Relaxed crystal structures

Ba2InSbSe5 (Cmc21), relaxed in PBE:
{"group": "Cmc2_1", "cell": {"a": 4.341, "b": 19.346, "c": 13.298}, "sites": [["Ba", "4a", 0, 0.1135, 0], ["Ba", "4a", 0, 0.1288, 0.3769], ["In", "4a", 0, 0.4384, 0.2395], ["Sb", "4a", 0, 0.2177, 0.6632], ["Se", "4a", 0, 0.0459, 0.6267], ["Se", "4a", 0, 0.2822, 0.0214], ["Se", "4a", 0, 0.3104, 0.3177], ["Se", "4a", 0, 0.3539, 0.6857], ["Se", "4a", 0, 0.497, 0.9097]]}

LiInSe2 (Pna21), relaxed in PBE:
{"group": "Pna2_1", "cell": {"a": 7.334, "b": 8.548, "c": 6.927}, "sites": [["Li", "4a", 0.088, 0.6236, 0.002], ["In", "4a", 0.0794, 0.1257, 0.0034], ["Se", "4a", 0.0806, 0.1304, 0.3836], ["Se", "4a", 0.0834, 0.6211, 0.375]]}

CsInSe2 (C2/c), relaxed in PBE:
{"group": "C2/c", "cell": {"a": 8.966, "b": 12.235, "c": 6.827, "beta": 119.14}, "sites": [["Cs", "4e", 0, 0.3647, 0.25], ["In", "4e", 0, 0.992, 0.25], ["Se", "8f", 0.1884, 0.1109, 0.1311]]}

KInSe2 (I-42d), relaxed in PBE:
{"group": "I-42d", "cell": {"a": 7.564, "c": 9.639}, "sites": [["K", "4a", 0, 0, 0], ["In", "4b", 0, 0, 0.5], ["Se", "8d", 0.3201, 0.25, 0.125]]}

BaIn2Se4 (Cccm), relaxed in PBE:
{"group": "Cccm", "cell": {"a": 6.863, "b": 11.507, "c": 11.642}, "sites": [["Ba", "4a", 0, 0, 0.25], ["In", "8l", 0.0021, 0.2684, 0], ["Se", "8k", 0.25, 0.25, 0.1724], ["Se", "8l", 0.7768, 0.078, 0]]}

CsInSe2 (C2), relaxed in PBE:
{"group": "C2", "cell": {"a": 11.897, "b": 11.818, "c": 8.926, "beta": 108.89}, "sites": [["Cs", "4c", 0.3059, 0.25, 0.2673], ["Cs", "4c", 0.5688, -0.0083, 0.2814], ["In", "4c", 0.1657, 0.8831, 0.16], ["In", "4c", 0.9275, 0.1304, 0.1918], ["Se", "4c", 0.2529, 0.0067, -0.0227], ["Se", "2a", 0, 0.2616, 0], ["Se", "2a", 0, 0.7416, 0], ["Se", "4c", 0.1068, 0.007, 0.3651], ["Se", "4c", 0.3436, 0.7735, 0.358]]}

Rb2Li3InTe4 (C222), relaxed in PBE:
{"group": "C222", "cell": {"a": 6.538, "b": 15.421, "c": 6.537}, "sites": [["In", "2a", 0, 0, 0], ["Li", "2b", 0, 0.5, 0], ["Li", "2c", 0.5, 0, 0.5], ["Li", "2d", 0, 0, 0.5], ["Rb", "4k", 0.25, 0.25, 0.7606], ["Te", "8l", 0.249, 0.1069, 0.25]]}
